Relaxed structures: Pm-3m Ca3PN(110) on Pm-3m BaSnO3(110)

3 cells of Ca3PN(110) on 4 of BaSnO3(110), with [1-11] along [001]; the film is strained by +1.4% and +1.4% in the plane and −0.6% along its normal. The learned potential PET-MAD placed the film on the substrate, for up to three pairs of terminations. DFT then relaxed up to 6 Å on each side of the interface, with the rest of the substrate held and the rest of the film rigid, and the same atoms of each slab alone.

The interface (28 Ba, 63 Ca, 21 N, 84 O, 21 P and 28 Sn atoms), relaxed in r2SCAN+rVV10:
245
Lattice="8.2465 0 0 0 11.6624 0 0 0 57.6" pbc="T T F"
O 2.063 4.471 7.075
O 6.186 4.471 7.075
O 2.063 10.302 7.075
O 6.186 10.302 7.075
Ba 0.001 5.684 8.083
Ba 4.124 5.684 8.083
Ba 0.001 11.515 8.083
Ba 4.124 11.515 8.083
O 0.001 2.621 8.227
O 4.124 2.621 8.227
O 0.001 8.452 8.227
O 4.124 8.452 8.227
Sn 2.063 2.974 8.324
Sn 6.186 2.974 8.324
Sn 2.063 8.805 8.324
Sn 6.186 8.805 8.324
O 2.062 1.304 9.523
O 6.185 1.304 9.523
O 2.062 7.136 9.523
O 6.185 7.136 9.523
O 2.058 4.23 9.895
O 6.181 4.23 9.895
O 2.058 10.061 9.895
O 6.181 10.061 9.895
O -0.001 0.017 11.154
O 4.123 0.017 11.154
Ba 4.121 2.889 11.205
Ba 8.244 2.889 11.205
O -0.001 5.848 11.154
Sn 2.061 5.826 11.158
O 4.123 5.848 11.154
Sn 6.184 5.826 11.158
Ba 4.121 8.72 11.205
Ba 8.244 8.72 11.205
Sn 2.061 11.657 11.158
Sn 6.184 11.657 11.158
O 2.062 1.458 12.627
O 6.185 1.458 12.627
O 2.062 4.373 12.627
O 6.185 4.373 12.627
O 2.062 7.289 12.627
O 6.185 7.289 12.627
O 2.062 10.205 12.627
O 6.185 10.205 12.627
Ba 0 0 14.085
Ba 4.123 0 14.085
O 0 2.916 14.085
Sn 2.062 2.916 14.085
O 4.123 2.916 14.085
Sn 6.185 2.916 14.085
Ba 0 5.831 14.085
Ba 4.123 5.831 14.085
O 0 8.747 14.085
Sn 2.062 8.747 14.085
O 4.123 8.747 14.085
Sn 6.185 8.747 14.085
O 2.062 1.458 15.543
O 6.185 1.458 15.543
O 2.062 4.373 15.543
O 6.185 4.373 15.543
O 2.062 7.289 15.543
O 6.185 7.289 15.543
O 2.062 10.205 15.543
O 6.185 10.205 15.543
O 0 0 17.001
Sn 2.062 0 17.001
O 4.123 0 17.001
Sn 6.185 0 17.001
Ba 0 2.916 17.001
Ba 4.123 2.916 17.001
O 0 5.831 17.001
Sn 2.062 5.831 17.001
O 4.123 5.831 17.001
Sn 6.185 5.831 17.001
Ba 0 8.747 17.001
Ba 4.123 8.747 17.001
O 2.062 1.458 18.458
O 6.185 1.458 18.458
O 2.062 4.373 18.458
O 6.185 4.373 18.458
O 2.062 7.289 18.458
O 6.185 7.289 18.458
O 2.062 10.205 18.458
O 6.185 10.205 18.458
Ba 0 0 19.916
Ba 4.123 0 19.916
O 0 2.916 19.916
Sn 2.062 2.916 19.916
O 4.123 2.916 19.916
Sn 6.185 2.916 19.916
Ba 0 5.831 19.916
Ba 4.123 5.831 19.916
O 0 8.747 19.916
Sn 2.062 8.747 19.916
O 4.123 8.747 19.916
Sn 6.185 8.747 19.916
O 2.062 1.458 21.374
O 6.185 1.458 21.374
O 2.062 4.373 21.374
O 6.185 4.373 21.374
O 2.062 7.289 21.374
O 6.185 7.289 21.374
O 2.062 10.205 21.374
O 6.185 10.205 21.374
Sn 2.071 0.037 22.824
Sn 2.065 5.799 22.821
Sn 6.181 5.826 22.805
O 4.101 5.888 22.795
Ba 0.033 8.725 22.78
Ba 4.129 8.739 22.774
Sn 6.183 11.661 22.832
Ba 4.23 2.892 22.929
O 0.03 5.86 22.867
O 4.105 11.591 22.855
O 0.027 11.659 22.854
Ba 8.108 2.895 22.984
O 6.129 4.43 24.195
O 2.047 10.153 24.192
O 6.128 1.315 24.301
O 2.147 4.295 24.268
O 6.183 7.28 24.347
O 6.298 10.171 24.305
O 2.138 7.241 24.355
O 2.094 1.397 24.471
Ba 0.023 0.062 25.649
Ba 4.187 5.785 25.612
Sn 2.14 8.78 25.64
Ba 8.011 5.626 25.711
Sn 6.267 8.777 25.7
Ba 4.112 0.037 25.758
O 4.22 8.595 25.85
Sn 1.981 3.102 25.922
O 0.054 8.338 25.903
O 0.038 2.765 26.057
O 3.676 2.474 26.712
O 5.896 4.636 27.143
O 1.954 4.802 27.089
O 1.933 10.097 27.055
Sn 6.331 2.721 27.176
O 6.507 9.88 27.36
Ca 0.377 8.878 28.276
Ca 3.719 4.114 28.47
Ca 6.408 0.055 28.755
Ca 5.474 8.643 29.148
Ca 0.851 5.212 29.195
N 7.471 7.173 29.58
N 2.061 3.181 29.894
N 4.719 10.834 29.913
Ca 3.262 1.111 29.977
P 5.951 2.807 29.989
P 3.264 6.836 29.995
P 0.498 10.973 30.229
Ca 5.987 5.776 30.899
Ca 3.007 9.675 30.97
Ca 0.318 2.127 31.067
Ca 0.274 7.941 31.515
Ca 3.018 4.162 31.656
Ca 5.969 11.455 31.73
Ca 6.086 3.108 33.03
N 4.787 5.102 33.026
Ca 3.516 7.134 32.997
N 7.523 1.221 33.107
N 2.026 8.989 33.052
Ca 0.783 11.028 33.102
P 3.466 1.258 33.286
P 0.634 5.129 33.28
P 6.202 8.977 33.385
Ca 6.19 0.269 34.719
Ca 0.692 2.212 34.719
Ca 3.441 4.156 34.719
Ca 6.19 6.1 34.719
Ca 0.692 8.044 34.719
Ca 3.441 9.987 34.719
Ca 3.441 1.241 36.37
N 2.066 3.184 36.37
P 6.19 3.184 36.37
Ca 0.692 5.128 36.37
P 3.441 7.072 36.37
N 7.564 7.072 36.37
Ca 6.19 9.015 36.37
P 0.692 10.959 36.37
N 4.815 10.959 36.37
Ca 6.19 0.269 38.021
Ca 0.692 2.212 38.021
Ca 3.441 4.156 38.021
Ca 6.19 6.1 38.021
Ca 0.692 8.044 38.021
Ca 3.441 9.987 38.021
P 3.441 1.241 39.673
N 7.564 1.241 39.673
Ca 6.19 3.184 39.673
P 0.692 5.128 39.673
N 4.815 5.128 39.673
Ca 3.441 7.072 39.673
N 2.066 9.015 39.673
P 6.19 9.015 39.673
Ca 0.692 10.959 39.673
Ca 6.19 0.269 41.324
Ca 0.692 2.212 41.324
Ca 3.441 4.156 41.324
Ca 6.19 6.1 41.324
Ca 0.692 8.044 41.324
Ca 3.441 9.987 41.324
Ca 3.441 1.241 42.975
N 2.066 3.184 42.975
P 6.19 3.184 42.975
Ca 0.692 5.128 42.975
P 3.441 7.072 42.975
N 7.564 7.072 42.975
Ca 6.19 9.015 42.975
P 0.692 10.959 42.975
N 4.815 10.959 42.975
Ca 6.19 0.269 44.626
Ca 0.692 2.212 44.626
Ca 3.441 4.156 44.626
Ca 6.19 6.1 44.626
Ca 0.692 8.044 44.626
Ca 3.441 9.987 44.626
P 3.387 1.206 46.199
P 0.638 5.093 46.199
P 6.136 8.981 46.199
N 7.545 1.225 46.269
Ca 6.232 3.214 46.258
N 4.797 5.113 46.269
Ca 3.483 7.101 46.258
N 2.048 9 46.269
Ca 0.734 10.989 46.258
Ca 5.936 0.092 47.623
Ca 3.187 3.979 47.623
Ca 0.438 7.867 47.623
Ca 0.457 2.044 48.194
Ca 5.955 5.931 48.194
Ca 3.206 9.819 48.194
P 6.053 3.086 49.332
P 3.304 6.973 49.332
P 0.555 10.861 49.332
Ca 3.281 1.128 49.546
Ca 0.533 5.015 49.546
Ca 6.03 8.902 49.546
N 2.176 3.263 49.572
N 7.673 7.15 49.572
N 4.925 11.038 49.572
Ca 6.517 0.498 50.658
Ca 3.768 4.386 50.658
Ca 1.019 8.273 50.658

The strained slab of Pm-3m Ca3PN(110) alone (63 Ca, 21 N and 21 P atoms), relaxed in r2SCAN+rVV10:
105
Lattice="8.2465 0 0 0 11.6624 0 0 0 35.84" pbc="T T F"
Ca 6.596 0.514 6.93
Ca 3.848 4.388 6.926
Ca 1.1 8.279 6.927
Ca 3.322 1.105 8.026
N 2.25 3.255 8.001
N 7.748 7.152 8.009
N 4.995 11.044 8.002
Ca 0.622 5.022 8.075
Ca 6.121 8.923 8.076
P 6.116 3.085 8.226
P 3.363 6.965 8.216
P 0.627 10.862 8.205
Ca 0.51 2.035 9.385
Ca 6.001 5.923 9.369
Ca 3.262 9.8 9.385
Ca 5.965 0.116 9.962
Ca 3.269 3.935 9.958
Ca 0.496 7.848 9.966
N 7.604 1.223 11.296
Ca 6.318 3.226 11.328
N 4.862 5.106 11.295
Ca 3.543 7.088 11.315
N 2.107 8.993 11.294
Ca 0.79 10.981 11.311
P 3.439 1.192 11.366
P 0.711 5.081 11.364
P 6.198 8.98 11.356
Ca 6.263 0.269 12.969
Ca 0.765 2.212 12.969
Ca 3.514 4.156 12.969
Ca 6.263 6.1 12.969
Ca 0.765 8.044 12.969
Ca 3.514 9.987 12.969
Ca 3.514 1.241 14.62
N 2.139 3.184 14.62
P 6.263 3.184 14.62
Ca 0.765 5.128 14.62
P 3.514 7.072 14.62
N 7.637 7.072 14.62
Ca 6.263 9.015 14.62
P 0.765 10.959 14.62
N 4.888 10.959 14.62
Ca 6.263 0.269 16.271
Ca 0.765 2.212 16.271
Ca 3.514 4.156 16.271
Ca 6.263 6.1 16.271
Ca 0.765 8.044 16.271
Ca 3.514 9.987 16.271
P 3.514 1.241 17.922
N 7.637 1.241 17.922
Ca 6.263 3.184 17.922
P 0.765 5.128 17.922
N 4.888 5.128 17.922
Ca 3.514 7.072 17.922
N 2.139 9.015 17.922
P 6.263 9.015 17.922
Ca 0.765 10.959 17.922
Ca 6.263 0.269 19.573
Ca 0.765 2.212 19.573
Ca 3.514 4.156 19.573
Ca 6.263 6.1 19.573
Ca 0.765 8.044 19.573
Ca 3.514 9.987 19.573
Ca 3.514 1.241 21.224
N 2.139 3.184 21.224
P 6.263 3.184 21.224
Ca 0.765 5.128 21.224
P 3.514 7.072 21.224
N 7.637 7.072 21.224
Ca 6.263 9.015 21.224
P 0.765 10.959 21.224
N 4.888 10.959 21.224
Ca 6.263 0.269 22.876
Ca 0.765 2.212 22.876
Ca 3.514 4.156 22.876
Ca 6.263 6.1 22.876
Ca 0.765 8.044 22.876
Ca 3.514 9.987 22.876
P 3.459 1.206 24.448
P 0.711 5.093 24.448
P 6.208 8.981 24.448
N 7.618 1.225 24.519
Ca 6.305 3.214 24.507
N 4.869 5.113 24.519
Ca 3.556 7.101 24.507
N 2.121 9 24.519
Ca 0.807 10.989 24.507
Ca 6.008 0.092 25.873
Ca 3.259 3.979 25.873
Ca 0.511 7.867 25.873
Ca 0.53 2.044 26.444
Ca 6.027 5.931 26.444
Ca 3.279 9.819 26.444
P 6.125 3.086 27.581
P 3.376 6.973 27.581
P 0.628 10.861 27.581
Ca 3.354 1.128 27.796
N 2.249 3.263 27.822
Ca 0.605 5.015 27.796
N 7.746 7.15 27.822
Ca 6.103 8.902 27.796
N 4.997 11.038 27.822
Ca 6.589 0.498 28.907
Ca 3.841 4.386 28.907
Ca 1.092 8.273 28.907
